Relaxed surfaces of TaSe2 (P-62c)

Miller indices refer to the conventional cell with roughly a = 9.1 Å, c = 13.4 Å. A slab's termination, or an adsorbate's site, needn't be the most stable one. Unless it was free, the lattice is the bulk crystal's, which may come from another functional.

A (0001) slab (28 Se and 14 Ta atoms, net moment 10.3 μB), relaxed in r2SCAN+rVV10:
42
Lattice="9.1342 0 0 -4.5671 7.9104 0 0 0 24.972" pbc="T T F"
Se -0.652 1.886 7.449
Se 0 5.274 7.448
Se 3.259 6.403 7.449
Se -2.608 7.532 7.449
Se 5.219 0.757 7.453
Se 2.613 3.012 7.453
Se 5.869 4.141 7.453
Ta 0 0 9.114
Ta 3.264 1.127 9.123
Ta 6.526 2.263 9.123
Ta 0.657 3.394 9.116
Ta 3.912 4.52 9.123
Ta -1.956 5.644 9.116
Ta 1.299 6.782 9.116
Se 5.222 0.757 10.787
Se -0.641 1.889 10.773
Se 2.612 3.01 10.787
Se 5.868 4.144 10.787
Se 0 5.274 10.787
Se 3.252 6.411 10.773
Se -2.611 7.521 10.773
Se 1.956 0.39 14.199
Se 7.819 1.499 14.199
Se 4.567 2.637 14.185
Se 1.301 3.767 14.185
Se -1.956 4.9 14.185
Se 3.926 6.022 14.199
Se 0.654 7.154 14.185
Ta -0.655 3.39 15.849
Ta 1.959 5.648 15.849
Ta -1.304 6.783 15.849
Ta 0 0 15.859
Ta 5.866 1.128 15.856
Ta 2.611 2.266 15.856
Ta 5.224 4.516 15.856
Se 1.959 0.379 17.523
Se 7.827 1.508 17.523
Se 4.567 2.637 17.525
Se 1.301 3.769 17.519
Se -1.954 4.899 17.519
Se 3.915 6.024 17.523
Se 0.652 7.153 17.519
